Relaxed surfaces of La3Pd4P4 (Immm)

Miller indices refer to the conventional cell with roughly a = 4.2 Å, b = 4.2 Å, c = 24.6 Å. A slab's termination, or an adsorbate's site, needn't be the most stable one. Unless it was free, the lattice is the bulk crystal's, which may come from another functional.

A (114) slab (24 La, 32 P and 32 Pd atoms), relaxed in RPBE with the first 44 atoms held:
88
Lattice="11.967 0 0 2.9988 13.7599 0 0 0 25.181" pbc="T T F"
P 4.578 4.916 6.67
P 10.561 4.916 6.67
P 2.809 8.685 6.98
P 8.793 8.685 6.98
La 1.53 5.908 7.067
La 7.514 5.908 7.067
La 6.057 9.804 7.348
La 12.041 9.804 7.348
Pd 7.57 12.593 7.255
Pd 13.554 12.593 7.255
Pd 3.063 3.114 7.433
Pd 9.047 3.114 7.433
Pd 5.867 3.023 7.467
Pd 11.851 3.023 7.467
P 3.185 10.853 7.496
P 9.168 10.853 7.496
Pd 4.545 7.125 7.551
Pd 10.528 7.125 7.551
La 1.483 0.189 7.678
La 7.467 0.189 7.678
P 4.412 1.084 8.022
P 10.395 1.084 8.022
P 1.468 3.574 9.206
P 7.452 3.574 9.206
P 5.931 7.465 9.504
P 11.915 7.465 9.504
Pd 4.462 11.284 9.571
Pd 10.446 11.284 9.571
La 4.47 4.601 9.829
La 10.453 4.601 9.829
Pd 2.968 1.733 10.005
Pd 6.009 1.671 10.016
Pd 8.952 1.733 10.005
Pd 11.993 1.671 10.016
La 3.03 8.536 10.001
La 9.014 8.536 10.001
Pd 1.504 5.767 10.266
Pd 7.487 5.767 10.266
La 7.489 12.556 10.257
La 13.473 12.556 10.257
P 6.092 9.649 10.413
P 12.076 9.649 10.413
P 4.506 13.47 10.688
P 10.49 13.47 10.688
P 4.45 2.338 11.994
P 10.434 2.338 11.993
P 2.866 6.161 12.267
P 8.851 6.162 12.265
La 1.467 3.254 12.423
La 7.45 3.255 12.423
Pd 7.455 10.044 12.417
Pd 13.439 10.045 12.416
Pd 2.993 0.318 12.676
Pd 8.976 0.32 12.676
Pd 5.934 0.381 12.668
Pd 11.917 0.381 12.667
La 5.927 7.273 12.681
La 11.911 7.274 12.681
La 4.488 11.208 12.852
La 10.471 11.208 12.851
Pd 4.492 4.523 13.11
Pd 10.478 4.523 13.109
P 3.026 8.346 13.179
P 9.011 8.346 13.179
P 7.489 12.238 13.476
P 13.473 12.239 13.475
P 1.549 0.963 14.656
P 7.531 0.963 14.653
La 4.477 1.862 15.003
La 10.462 1.862 15.002
Pd 4.415 8.684 15.131
Pd 10.399 8.684 15.132
P 5.776 4.955 15.178
P 11.759 4.954 15.18
Pd 5.895 12.694 15.249
Pd 11.876 12.695 15.246
Pd 3.093 12.786 15.214
Pd 9.076 12.785 15.215
La 2.9 6.006 15.332
La 8.884 6.006 15.33
Pd 1.394 3.215 15.424
Pd 7.376 3.213 15.421
La 7.429 9.899 15.613
La 13.414 9.9 15.613
P 6.148 7.121 15.705
P 12.131 7.121 15.704
P 4.38 10.893 16.011
P 10.365 10.893 16.011

A (107) slab (12 La, 16 P and 16 Pd atoms), relaxed in r2SCAN:
44
Lattice="4.19 0 0 -2.095 19.1292 0 0 0 25.0193" pbc="T T F"
P 0 1.262 8.242
P 0 14.873 8.19
Pd 0 3.81 8.279
Pd 2.095 9.52 8.326
La 2.095 12.774 8.367
La 0 7.09 8.486
P 0 10.44 8.535
La 0 18.186 8.6
P 2.095 4.947 8.675
Pd 2.095 15.858 8.924
Pd 2.095 2.177 8.973
Pd 0 0.76 10.583
P 0 11.696 10.608
Pd 2.095 6.307 10.721
P 2.095 17.427 10.75
La 0 3.889 11.117
La 2.095 9.442 11.173
La 0 15.042 11.207
Pd 2.095 12.527 11.491
P 0 7.117 11.593
P 2.095 1.604 11.686
Pd 0 18.136 11.891
Pd 2.095 16.658 13.128
P 2.095 14.06 13.333
P 0 8.547 13.426
Pd 2.095 3.137 13.528
La 0 0.622 13.812
La 2.095 6.222 13.846
La 0 11.775 13.902
Pd 2.095 9.357 14.299
P 0 17.367 14.269
P 0 3.969 14.411
Pd 0 14.904 14.436
Pd 2.095 13.487 16.046
Pd 0 18.935 16.095
P 2.095 10.717 16.344
La 2.095 16.607 16.419
P 0 5.224 16.484
La 0 8.574 16.534
La 2.095 2.89 16.653
Pd 2.095 6.145 16.693
Pd 0 11.854 16.74
P 0 0.791 16.83
P 0 14.402 16.777

A (114) slab (12 La, 16 P and 16 Pd atoms), relaxed in r2SCAN:
44
Lattice="5.9327 0 0 2.9807 13.6021 0 0 0 25.0986" pbc="T T F"
P 4.532 4.83 7.938
P 2.804 8.567 8.219
La 1.525 5.811 8.293
Pd 7.486 12.415 8.535
La 6.001 9.675 8.553
Pd 3.04 3.049 8.711
Pd 5.801 2.965 8.742
Pd 4.522 7.025 8.8
P 3.152 10.715 8.751
La 1.453 0.163 8.902
P 4.365 1.041 9.278
P 1.447 3.507 10.439
P 5.884 7.348 10.73
Pd 4.43 11.125 10.791
La 4.423 4.524 11.068
Pd 5.954 1.616 11.234
Pd 2.921 1.682 11.225
La 3 8.411 11.218
Pd 1.489 5.672 11.482
La 7.426 12.373 11.48
P 6.036 9.502 11.623
P 4.467 13.286 11.904
P 4.396 2.274 13.195
P 2.827 6.058 13.476
La 1.437 3.187 13.618
Pd 7.374 9.888 13.617
Pd 2.962 0.276 13.874
Pd 5.861 0.342 13.865
La 5.863 7.149 13.88
La 4.44 11.036 14.031
Pd 4.433 4.435 14.308
P 2.98 8.212 14.369
P 7.416 12.053 14.659
P 1.518 0.916 15.82
La 4.429 1.795 16.197
P 5.711 4.845 16.347
Pd 4.341 8.535 16.299
Pd 5.823 12.511 16.387
Pd 3.062 12.595 16.356
La 2.862 5.885 16.546
Pd 1.377 3.145 16.563
La 7.338 9.749 16.805
P 6.06 6.993 16.879
P 4.331 10.73 17.161

A (103) slab (9 La, 12 P and 12 Pd atoms), relaxed in r2SCAN:
33
Lattice="4.19 0 0 -2.095 13.7664 0 0 0 27.2259" pbc="T T F"
La 2.095 1.269 8.175
P 0 11.872 8.811
Pd 2.095 13.054 9.055
Pd 0 3.559 9.204
P 2.095 4.73 9.508
La 2.095 9.961 9.794
P 0 1.406 10.253
Pd 2.095 6.834 10.685
Pd 2.095 2.588 10.869
P 0 7.982 10.98
La 0 13.156 11.589
La 0 4.819 11.939
P 0 9.89 12.311
Pd 0 1.606 12.706
Pd 2.095 10.996 12.721
P 2.095 2.901 13.353
La 2.095 8 13.613
P 2.095 13.098 13.873
Pd 2.095 0.627 14.52
Pd 2.095 5.004 14.505
P 0 6.11 14.915
La 0 11.18 15.287
La 0 2.844 15.637
P 0 8.017 16.246
Pd 2.095 13.411 16.357
Pd 2.095 9.165 16.541
P 2.095 0.827 16.973
La 2.095 6.039 17.432
P 2.095 11.269 17.718
Pd 0 12.441 18.022
Pd 2.095 2.946 18.171
P 0 4.128 18.415
La 0 0.964 19.051

A (105) slab (12 La, 16 P and 16 Pd atoms), relaxed in r2SCAN with the first 16 atoms held:
44
Lattice="4.19 0 0 -2.095 16.1269 0 0 0 28.4243" pbc="T T F"
Pd 2.095 2.057 11.93
P 0 2.943 12.69
Pd 2.095 12.581 12.658
La 2.095 15.801 12.653
P 2.095 10.14 13.33
P 0 13.628 13.556
P 0 4.698 14.196
La 0 7.968 14.234
Pd 0 11.187 14.229
La 2.095 2.453 15.037
Pd 2.095 5.584 14.956
Pd 0 15.45 15.118
Pd 2.095 9.846 15.845
La 2.095 13.066 15.84
P 0 0.209 15.878
P 2.095 7.405 16.518
P 0 10.098 8.02
La 0 13.293 8.144
La 2.095 8.067 8.589
Pd 2.095 11.186 8.567
Pd 2.095 4.889 9.053
P 0 5.822 9.122
La 0 2.524 9.614
Pd 2.095 15.363 9.713
P 2.095 0.459 9.982
P 2.095 12.982 10.171
P 0 7.38 10.969
La 0 10.706 11.059
Pd 0 13.89 11.108
Pd 2.095 8.339 11.714
La 2.095 5.233 11.891
P 0 10.826 16.751
La 0 5.163 17.406
Pd 0 8.425 17.385
P 0 1.853 17.526
Pd 2.095 2.937 18.084
Pd 0 12.673 18.268
La 0 15.809 18.291
P 2.095 13.727 18.819
La 2.095 10.41 18.992
Pd 2.095 7.178 19.156
P 2.095 4.763 19.65
P 0 8.227 19.771
Pd 0 5.772 20.219
